Relaxed structures: Fm-3m NaBr(100) on I-42d AgAlSe2(101)

9 cells of NaBr(100) on 4 of AgAlSe2(101), with [01-1] along [010]; the film is strained by −0.7% and −4.3% in the plane and +1.1% along its normal. The learned potential PET-MAD placed the film on the substrate, for up to three pairs of terminations. DFT then relaxed up to 6 Å on each side of the interface, with the rest of the substrate held and the rest of the film rigid, and the same atoms of each slab alone.

The interface (32 Ag, 32 Al, 63 Br, 63 Na and 64 Se atoms), relaxed in r2SCAN+rVV10:
254
Lattice="-11.9522 0 0 0 -12.4091 0 0 0 53.76" pbc="T T F"
Se -8.084 -9.492 6.576
Se -2.108 -9.492 6.576
Se -11.072 -3.287 6.576
Se -5.096 -3.287 6.576
Ag -6.217 -10.971 7.172
Ag -0.241 -10.971 7.172
Ag -9.205 -4.767 7.172
Ag -3.229 -4.767 7.172
Ag -6.31 -8.212 7.949
Ag -0.334 -8.212 7.949
Ag -9.298 -2.007 7.949
Ag -3.322 -2.007 7.949
Se -10.321 -11.982 8.437
Se -4.345 -11.982 8.437
Se -7.333 -5.778 8.437
Se -1.357 -5.778 8.437
Al -8.883 -10.029 8.72
Al -2.907 -10.029 8.72
Al -11.871 -3.825 8.72
Al -5.895 -3.825 8.72
Se -10.216 -8.164 9.499
Se -4.24 -8.164 9.499
Se -7.228 -1.959 9.499
Se -1.252 -1.959 9.499
Al -8.963 -6.222 10.144
Al -2.987 -6.222 10.144
Al -5.976 -0.018 10.144
Al 0.001 -0.018 10.144
Se -7.478 -10.632 10.599
Se -1.502 -10.632 10.599
Se -10.466 -4.427 10.599
Se -4.49 -4.427 10.599
Ag -5.976 -8.634 11.444
Ag 0 -8.634 11.444
Ag -8.964 -2.43 11.444
Ag -2.988 -2.43 11.444
Se -7.688 -6.723 12.099
Se -1.712 -6.723 12.099
Se -10.676 -0.519 12.099
Se -4.7 -0.519 12.099
Ag -8.964 -11.017 12.754
Ag -2.988 -11.017 12.754
Ag -5.976 -4.812 12.754
Ag 0 -4.812 12.754
Se -10.458 -9.001 13.599
Se -4.482 -9.001 13.599
Se -7.47 -2.797 13.599
Se -1.494 -2.797 13.599
Al -8.964 -7.195 14.063
Al -2.988 -7.195 14.063
Al -5.976 -0.991 14.063
Al 0 -0.991 14.063
Se -7.252 -11.489 14.718
Se -1.276 -11.489 14.718
Se -10.24 -5.284 14.718
Se -4.264 -5.284 14.718
Al -5.976 -9.578 15.372
Al 0 -9.578 15.372
Al -8.964 -3.373 15.372
Al -2.988 -3.373 15.372
Se -7.47 -7.772 15.836
Se -1.494 -7.772 15.836
Se -10.458 -1.567 15.836
Se -4.482 -1.567 15.836
Ag -8.964 -11.961 16.682
Ag -2.988 -11.961 16.682
Ag -5.976 -5.756 16.682
Ag 0 -5.756 16.682
Se -10.676 -10.05 17.336
Se -4.7 -10.05 17.336
Se -7.688 -3.845 17.336
Se -1.712 -3.845 17.336
Ag -8.964 -8.139 17.991
Ag -2.988 -8.139 17.991
Ag -5.976 -1.934 17.991
Ag 0 -1.934 17.991
Se -7.47 -12.328 18.837
Se -1.494 -12.328 18.837
Se -10.458 -6.123 18.837
Se -4.482 -6.123 18.837
Al -5.976 -10.522 19.3
Al 0 -10.522 19.3
Al -8.964 -4.317 19.3
Al -2.988 -4.317 19.3
Se -7.252 -8.611 19.955
Se -1.276 -8.611 19.955
Se -10.24 -2.406 19.955
Se -4.264 -2.406 19.955
Al -5.976 -6.7 20.61
Al 0 -6.7 20.61
Al -8.964 -0.495 20.61
Al -2.988 -0.495 20.61
Se -10.458 -11.098 21.073
Se -4.482 -11.098 21.073
Se -7.47 -4.894 21.073
Se -1.494 -4.894 21.073
Ag -6.005 -2.85 21.899
Ag -8.975 -9.077 21.977
Ag -2.946 -9.127 22.03
Ag -11.863 -2.924 22.018
Se -1.689 -0.986 22.533
Se -4.692 -7.179 22.559
Se -10.64 -7.101 22.565
Se -7.734 -0.991 22.584
Ag -5.833 -11.719 23.246
Ag -11.693 -11.766 23.331
Ag -2.886 -5.361 23.257
Ag -8.724 -5.354 23.378
Se -7.28 -9.555 23.944
Se -4.432 -3.333 23.948
Se -1.254 -9.607 23.984
Se -10.367 -3.371 24.169
Al -11.899 -7.614 24.532
Al -3.007 -1.468 24.463
Al -5.962 -7.586 24.554
Al -8.887 -1.505 24.621
Al -3.356 -9.98 24.927
Al -9.269 -9.968 25.065
Se -4.313 -12.063 25.332
Se -1.32 -5.824 25.315
Se -10.199 -12.075 25.467
Se -7.236 -5.826 25.502
Al -5.947 -3.824 25.713
Al -0.166 -3.761 25.741
Se -4.383 -8.319 26.157
Se -10.322 -8.245 26.176
Se -1.441 -1.853 26.157
Se -7.293 -1.98 26.286
Br -4.483 -4.107 27.695
Na -2.185 -6.447 28.009
Br -11.525 -4.057 28.11
Na -9.757 -1.751 28.99
Na -1.936 -1.741 28.978
Na -5.854 -10.077 29.123
Na -6.113 -1.752 29.06
Br -11.894 -12.185 29.245
Br -3.972 -12.223 29.228
Br -7.96 -12.013 29.248
Na -10.051 -10.025 29.174
Br -7.914 -8.14 29.215
Na -9.845 -6.149 29.175
Na -6.043 -6.075 29.239
Na -1.976 -10.144 29.429
Br -0.124 -7.952 29.354
Br -7.96 -3.982 29.426
Br -3.934 -7.984 29.568
Br -1.972 -1.945 31.994
Na -11.918 -12.207 32.174
Na -7.958 -12.164 32.165
Na -3.972 -12.21 32.175
Br -9.97 -10.098 32.247
Na -7.937 -8.082 32.181
Na -0.035 -8.025 32.235
Br -9.953 -5.993 32.21
Br -5.953 -5.967 32.249
Br -9.962 -1.872 32.165
Br -5.936 -1.875 32.163
Br -1.97 -10.168 32.321
Br -5.937 -10.128 32.265
Br -1.977 -5.908 32.26
Na -11.911 -3.946 32.345
Na -7.96 -3.92 32.264
Na -3.935 -8.035 32.35
Na -3.98 -3.938 32.375
Br -11.934 -12.193 35.218
Br -7.95 -12.193 35.218
Br -3.966 -12.193 35.218
Na -9.942 -10.125 35.218
Na -5.958 -10.125 35.218
Na -1.974 -10.125 35.218
Br -11.934 -8.057 35.218
Br -7.95 -8.057 35.218
Br -3.966 -8.057 35.218
Na -9.942 -5.989 35.218
Na -5.958 -5.989 35.218
Na -1.974 -5.989 35.218
Br -11.934 -3.92 35.218
Br -7.95 -3.92 35.218
Br -3.966 -3.92 35.218
Na -9.942 -1.852 35.218
Na -5.958 -1.852 35.218
Na -1.974 -1.852 35.218
Na -11.934 -12.193 38.196
Na -7.95 -12.193 38.196
Na -3.966 -12.193 38.196
Br -9.942 -10.125 38.196
Br -5.958 -10.125 38.196
Br -1.974 -10.125 38.196
Na -11.934 -8.057 38.196
Na -7.95 -8.057 38.196
Na -3.966 -8.057 38.196
Br -9.942 -5.989 38.196
Br -5.958 -5.989 38.196
Br -1.974 -5.989 38.196
Na -11.934 -3.92 38.196
Na -7.95 -3.92 38.196
Na -3.966 -3.92 38.196
Br -9.942 -1.852 38.196
Br -5.958 -1.852 38.196
Br -1.974 -1.852 38.196
Br -11.934 -12.193 41.174
Br -7.95 -12.193 41.174
Br -3.966 -12.193 41.174
Na -9.942 -10.125 41.174
Na -5.958 -10.125 41.174
Na -1.974 -10.125 41.174
Br -11.934 -8.057 41.174
Br -7.95 -8.057 41.174
Br -3.966 -8.057 41.174
Na -9.942 -5.989 41.174
Na -5.958 -5.989 41.174
Na -1.974 -5.989 41.174
Br -11.934 -3.92 41.174
Br -7.95 -3.92 41.174
Br -3.966 -3.92 41.174
Na -9.942 -1.852 41.174
Na -5.958 -1.852 41.174
Na -1.974 -1.852 41.174
Br -9.94 -10.127 44.131
Br -5.955 -10.127 44.131
Br -1.971 -10.127 44.131
Br -9.94 -5.991 44.131
Br -5.955 -5.991 44.131
Br -1.971 -5.991 44.131
Br -9.94 -1.854 44.131
Br -5.955 -1.854 44.131
Br -1.971 -1.854 44.131
Na -11.927 -12.192 44.172
Na -7.943 -12.192 44.172
Na -3.959 -12.192 44.172
Na -11.927 -8.055 44.172
Na -7.943 -8.055 44.172
Na -3.959 -8.055 44.172
Na -11.927 -3.919 44.172
Na -7.943 -3.919 44.172
Na -3.959 -3.919 44.172
Na -9.938 -10.128 47.053
Na -5.954 -10.128 47.053
Na -1.97 -10.128 47.053
Na -9.938 -5.991 47.053
Na -5.954 -5.991 47.053
Na -1.97 -5.991 47.053
Na -9.938 -1.855 47.053
Na -5.954 -1.855 47.053
Na -1.97 -1.855 47.053
Br -11.931 -12.197 47.199
Br -7.947 -12.197 47.199
Br -3.963 -12.197 47.199
Br -11.931 -8.061 47.199
Br -7.947 -8.061 47.199
Br -3.963 -8.061 47.199
Br -11.931 -3.925 47.199
Br -7.947 -3.925 47.199
Br -3.963 -3.925 47.199

The strained slab of Fm-3m NaBr(100) alone (63 Br and 63 Na atoms), relaxed in r2SCAN+rVV10:
126
Lattice="-11.9522 0 0 0 -12.4091 0 0 0 32" pbc="T T F"
Br -11.923 -12.193 7.002
Br -7.937 -12.193 7.004
Br -3.954 -12.194 7.002
Br -11.923 -8.057 7
Br -7.939 -8.058 7.002
Br -3.954 -8.059 7.003
Br -11.922 -3.92 7.002
Br -7.938 -3.921 7.003
Br -3.955 -3.922 7.003
Na -5.946 -1.852 7.149
Na -9.93 -10.127 7.152
Na -5.946 -10.125 7.154
Na -1.961 -10.125 7.153
Na -9.928 -5.987 7.151
Na -5.945 -5.988 7.152
Na -1.962 -5.989 7.151
Na -1.962 -1.851 7.153
Na -9.928 -1.85 7.151
Na -11.927 -12.191 10.016
Na -7.942 -12.191 10.019
Na -3.958 -12.192 10.012
Na -11.924 -8.056 10.016
Na -7.941 -8.055 10.012
Na -3.958 -8.056 10.015
Na -11.926 -3.918 10.015
Na -7.941 -3.919 10.018
Na -3.957 -3.918 10.02
Br -9.933 -10.125 10.062
Br -5.95 -10.124 10.065
Br -1.966 -10.124 10.063
Br -9.933 -5.989 10.063
Br -5.95 -5.988 10.064
Br -1.966 -5.987 10.063
Br -9.934 -1.852 10.064
Br -5.95 -1.852 10.063
Br -1.967 -1.851 10.062
Br -11.927 -12.189 13.019
Br -7.943 -12.189 13.019
Br -3.958 -12.189 13.019
Na -9.935 -10.121 13.019
Na -5.951 -10.121 13.019
Na -1.966 -10.121 13.019
Br -11.927 -8.053 13.019
Br -7.943 -8.053 13.019
Br -3.958 -8.053 13.019
Na -9.935 -5.985 13.019
Na -5.951 -5.985 13.019
Na -1.966 -5.985 13.019
Br -11.927 -3.916 13.019
Br -7.943 -3.916 13.019
Br -3.958 -3.916 13.019
Na -9.935 -1.848 13.019
Na -5.951 -1.848 13.019
Na -1.966 -1.848 13.019
Na -11.927 -12.189 15.996
Na -7.943 -12.189 15.996
Na -3.958 -12.189 15.996
Br -9.935 -10.121 15.996
Br -5.951 -10.121 15.996
Br -1.966 -10.121 15.996
Na -11.927 -8.053 15.996
Na -7.943 -8.053 15.996
Na -3.958 -8.053 15.996
Br -9.935 -5.985 15.996
Br -5.951 -5.985 15.996
Br -1.966 -5.985 15.996
Na -11.927 -3.916 15.996
Na -7.943 -3.916 15.996
Na -3.958 -3.916 15.996
Br -9.935 -1.848 15.996
Br -5.951 -1.848 15.996
Br -1.966 -1.848 15.996
Br -11.927 -12.189 18.974
Br -7.943 -12.189 18.974
Br -3.958 -12.189 18.974
Na -9.935 -10.121 18.974
Na -5.951 -10.121 18.974
Na -1.966 -10.121 18.974
Br -11.927 -8.053 18.974
Br -7.943 -8.053 18.974
Br -3.958 -8.053 18.974
Na -9.935 -5.985 18.974
Na -5.951 -5.985 18.974
Na -1.966 -5.985 18.974
Br -11.927 -3.916 18.974
Br -7.943 -3.916 18.974
Br -3.958 -3.916 18.974
Na -9.935 -1.848 18.974
Na -5.951 -1.848 18.974
Na -1.966 -1.848 18.974
Br -9.932 -10.123 21.931
Br -5.948 -10.123 21.931
Br -1.964 -10.123 21.931
Br -9.932 -5.987 21.931
Br -5.948 -5.987 21.931
Br -1.964 -5.987 21.931
Br -9.932 -1.851 21.931
Br -5.948 -1.851 21.931
Br -1.964 -1.851 21.931
Na -11.92 -12.188 21.972
Na -7.936 -12.188 21.972
Na -3.951 -12.188 21.972
Na -11.92 -8.052 21.972
Na -7.936 -8.052 21.972
Na -3.951 -8.052 21.972
Na -11.92 -3.915 21.972
Na -7.936 -3.915 21.972
Na -3.951 -3.915 21.972
Na -9.931 -10.124 24.853
Na -5.947 -10.124 24.853
Na -1.963 -10.124 24.853
Na -9.931 -5.988 24.853
Na -5.947 -5.988 24.853
Na -1.963 -5.988 24.853
Na -9.931 -1.851 24.853
Na -5.947 -1.851 24.853
Na -1.963 -1.851 24.853
Br -11.924 -12.194 25
Br -7.94 -12.194 25
Br -3.956 -12.194 25
Br -11.924 -8.057 25
Br -7.94 -8.057 25
Br -3.956 -8.057 25
Br -11.924 -3.921 25
Br -7.94 -3.921 25
Br -3.956 -3.921 25

The interface (32 Ag, 32 Al, 63 Br, 63 Na and 64 Se atoms), relaxed in r2SCAN+rVV10:
254
Lattice="-11.9522 0 0 0 -12.4091 0 0 0 53.76" pbc="T T F"
Se -10.371 -11.88 6.692
Se -4.395 -11.88 6.692
Se -7.383 -5.676 6.692
Se -1.407 -5.676 6.692
Se -10.295 -8.042 7.516
Se -4.319 -8.042 7.516
Se -7.307 -1.838 7.516
Se -1.331 -1.838 7.516
Al -9.337 -10.155 7.8
Al -3.361 -10.155 7.8
Al -6.349 -3.951 7.8
Al -0.373 -3.951 7.8
Al -8.936 -6.265 8.352
Al -2.96 -6.265 8.352
Al -11.924 -0.061 8.352
Al -5.948 -0.061 8.352
Se -7.326 -10.524 8.939
Se -1.349 -10.524 8.939
Se -10.314 -4.319 8.939
Se -4.338 -4.319 8.939
Ag -11.779 -8.43 9.645
Ag -5.803 -8.43 9.645
Ag -8.791 -2.226 9.645
Ag -2.815 -2.226 9.645
Se -7.697 -6.718 10.371
Se -1.721 -6.718 10.371
Se -10.685 -0.514 10.371
Se -4.709 -0.514 10.371
Ag -8.952 -11.005 10.958
Ag -2.976 -11.005 10.958
Ag -11.941 -4.8 10.958
Ag -5.964 -4.8 10.958
Se -10.458 -9.001 11.861
Se -4.482 -9.001 11.861
Se -7.47 -2.797 11.861
Se -1.494 -2.797 11.861
Al -8.964 -7.195 12.325
Al -2.988 -7.195 12.325
Al -5.976 -0.991 12.325
Al 0 -0.991 12.325
Se -7.252 -11.489 12.98
Se -1.276 -11.489 12.98
Se -10.24 -5.284 12.98
Se -4.264 -5.284 12.98
Al -5.976 -9.578 13.635
Al 0 -9.578 13.635
Al -8.964 -3.373 13.635
Al -2.988 -3.373 13.635
Se -7.47 -7.772 14.098
Se -1.494 -7.772 14.098
Se -10.458 -1.567 14.098
Se -4.482 -1.567 14.098
Ag -8.964 -11.961 14.944
Ag -2.988 -11.961 14.944
Ag -5.976 -5.756 14.944
Ag 0 -5.756 14.944
Se -10.676 -10.05 15.599
Se -4.7 -10.05 15.599
Se -7.688 -3.845 15.599
Se -1.712 -3.845 15.599
Ag -8.964 -8.139 16.253
Ag -2.988 -8.139 16.253
Ag -5.976 -1.934 16.253
Ag 0 -1.934 16.253
Se -7.47 -12.328 17.099
Se -1.494 -12.328 17.099
Se -10.458 -6.123 17.099
Se -4.482 -6.123 17.099
Al -5.976 -10.522 17.563
Al 0 -10.522 17.563
Al -8.964 -4.317 17.563
Al -2.988 -4.317 17.563
Se -7.252 -8.611 18.217
Se -1.276 -8.611 18.217
Se -10.24 -2.406 18.217
Se -4.264 -2.406 18.217
Al -5.976 -6.7 18.872
Al 0 -6.7 18.872
Al -8.964 -0.495 18.872
Al -2.988 -0.495 18.872
Se -10.458 -11.098 19.336
Se -4.482 -11.098 19.336
Se -7.47 -4.894 19.336
Se -1.494 -4.894 19.336
Ag -8.964 -9.083 20.181
Ag -2.988 -9.083 20.181
Ag -5.976 -2.878 20.181
Ag 0 -2.878 20.181
Se -10.676 -7.172 20.836
Se -4.7 -7.172 20.836
Se -7.688 -0.967 20.836
Se -1.712 -0.967 20.836
Ag -11.94 -11.487 21.509
Ag -6.018 -11.454 21.455
Ag -2.917 -5.331 21.539
Ag -9 -5.237 21.477
Se -7.465 -9.441 22.333
Se -1.451 -9.435 22.324
Se -4.459 -3.297 22.292
Se -10.492 -3.223 22.354
Al -11.885 -7.67 22.849
Al -5.96 -7.666 22.808
Al -8.969 -1.45 22.788
Al -2.986 -1.493 22.777
Se -4.222 -11.928 23.322
Se -10.183 -11.902 23.439
Se -7.253 -5.735 23.397
Se -1.193 -5.729 23.499
Al -2.944 -10.038 24.099
Al -5.94 -3.846 24.099
Al -8.843 -10.04 24.194
Al -11.891 -3.794 24.218
Se -4.372 -8.138 24.545
Se -7.368 -1.945 24.485
Se -10.297 -8.128 24.621
Se -1.492 -1.961 24.589
Ag -6.194 -12 24.92
Ag -0.302 -12.001 24.92
Ag -3.268 -5.658 24.994
Ag -9.163 -5.612 25.101
Ag -0.069 -9.306 26.008
Ag -3.474 -2.459 26.127
Se -2.132 -10.703 26.184
Se -5.112 -4.397 26.207
Ag -9.014 -2.764 26.229
Se -7.941 -10.691 26.251
Ag -5.728 -9.461 26.251
Se -10.991 -4.317 26.305
Br -4.356 -1.311 28.681
Br -8.403 -1.485 28.787
Br -4.536 -9.591 28.884
Na -6.286 -3.505 28.942
Na -6.527 -11.69 28.963
Na -2.386 -11.638 28.999
Br -8.381 -5.463 29.024
Br -0.432 -1.333 29.017
Na -10.312 -11.705 29.094
Br -0.306 -9.578 29.134
Na -2.428 -7.638 29.196
Na -10.351 -7.478 29.248
Na -10.501 -3.493 29.157
Na -2.399 -3.466 29.204
Na -6.452 -7.499 29.275
Br -0.507 -5.583 29.315
Br -4.35 -5.579 29.386
Br -8.427 -9.55 29.46
Br -6.409 -11.749 32.024
Br -2.446 -11.684 32.015
Br -6.396 -3.403 32.042
Na -0.441 -1.347 32.029
Br -10.385 -11.745 32.115
Na -4.463 -9.648 32.088
Na -0.392 -9.64 32.109
Na -8.39 -5.478 32.051
Br -10.402 -3.426 32.112
Br -2.431 -3.39 32.149
Na -8.405 -1.394 32.065
Na -4.412 -1.354 32.085
Na -8.411 -9.638 32.234
Br -6.41 -7.561 32.202
Br -2.439 -7.641 32.17
Br -10.391 -7.535 32.205
Na -4.401 -5.505 32.197
Na -0.469 -5.516 32.165
Na -10.397 -11.707 35.1
Na -6.413 -11.707 35.1
Na -2.429 -11.707 35.1
Br -8.405 -9.639 35.1
Br -4.421 -9.639 35.1
Br -0.437 -9.639 35.1
Na -10.397 -7.571 35.1
Na -6.413 -7.571 35.1
Na -2.429 -7.571 35.1
Br -8.405 -5.503 35.1
Br -4.421 -5.503 35.1
Br -0.437 -5.503 35.1
Na -10.397 -3.435 35.1
Na -6.413 -3.435 35.1
Na -2.429 -3.435 35.1
Br -8.405 -1.367 35.1
Br -4.421 -1.367 35.1
Br -0.437 -1.367 35.1
Br -10.397 -11.707 38.078
Br -6.413 -11.707 38.078
Br -2.429 -11.707 38.078
Na -8.405 -9.639 38.078
Na -4.421 -9.639 38.078
Na -0.437 -9.639 38.078
Br -10.397 -7.571 38.078
Br -6.413 -7.571 38.078
Br -2.429 -7.571 38.078
Na -8.405 -5.503 38.078
Na -4.421 -5.503 38.078
Na -0.437 -5.503 38.078
Br -10.397 -3.435 38.078
Br -6.413 -3.435 38.078
Br -2.429 -3.435 38.078
Na -8.405 -1.367 38.078
Na -4.421 -1.367 38.078
Na -0.437 -1.367 38.078
Na -10.397 -11.707 41.056
Na -6.413 -11.707 41.056
Na -2.429 -11.707 41.056
Br -8.405 -9.639 41.056
Br -4.421 -9.639 41.056
Br -0.437 -9.639 41.056
Na -10.397 -7.571 41.056
Na -6.413 -7.571 41.056
Na -2.429 -7.571 41.056
Br -8.405 -5.503 41.056
Br -4.421 -5.503 41.056
Br -0.437 -5.503 41.056
Na -10.397 -3.435 41.056
Na -6.413 -3.435 41.056
Na -2.429 -3.435 41.056
Br -8.405 -1.367 41.056
Br -4.421 -1.367 41.056
Br -0.437 -1.367 41.056
Br -10.395 -11.71 44.013
Br -6.411 -11.71 44.013
Br -2.426 -11.71 44.013
Br -10.395 -7.573 44.013
Br -6.411 -7.573 44.013
Br -2.426 -7.573 44.013
Br -10.395 -3.437 44.013
Br -6.411 -3.437 44.013
Br -2.426 -3.437 44.013
Na -8.398 -9.638 44.054
Na -4.414 -9.638 44.054
Na -0.43 -9.638 44.054
Na -8.398 -5.502 44.054
Na -4.414 -5.502 44.054
Na -0.43 -5.502 44.054
Na -8.398 -1.365 44.054
Na -4.414 -1.365 44.054
Na -0.43 -1.365 44.054
Na -10.394 -11.71 46.935
Na -6.41 -11.71 46.935
Na -2.425 -11.71 46.935
Na -10.394 -7.574 46.935
Na -6.41 -7.574 46.935
Na -2.425 -7.574 46.935
Na -10.394 -3.438 46.935
Na -6.41 -3.438 46.935
Na -2.425 -3.438 46.935
Br -8.402 -9.644 47.081
Br -4.418 -9.644 47.081
Br -0.434 -9.644 47.081
Br -8.402 -5.507 47.081
Br -4.418 -5.507 47.081
Br -0.434 -5.507 47.081
Br -8.402 -1.371 47.081
Br -4.418 -1.371 47.081
Br -0.434 -1.371 47.081
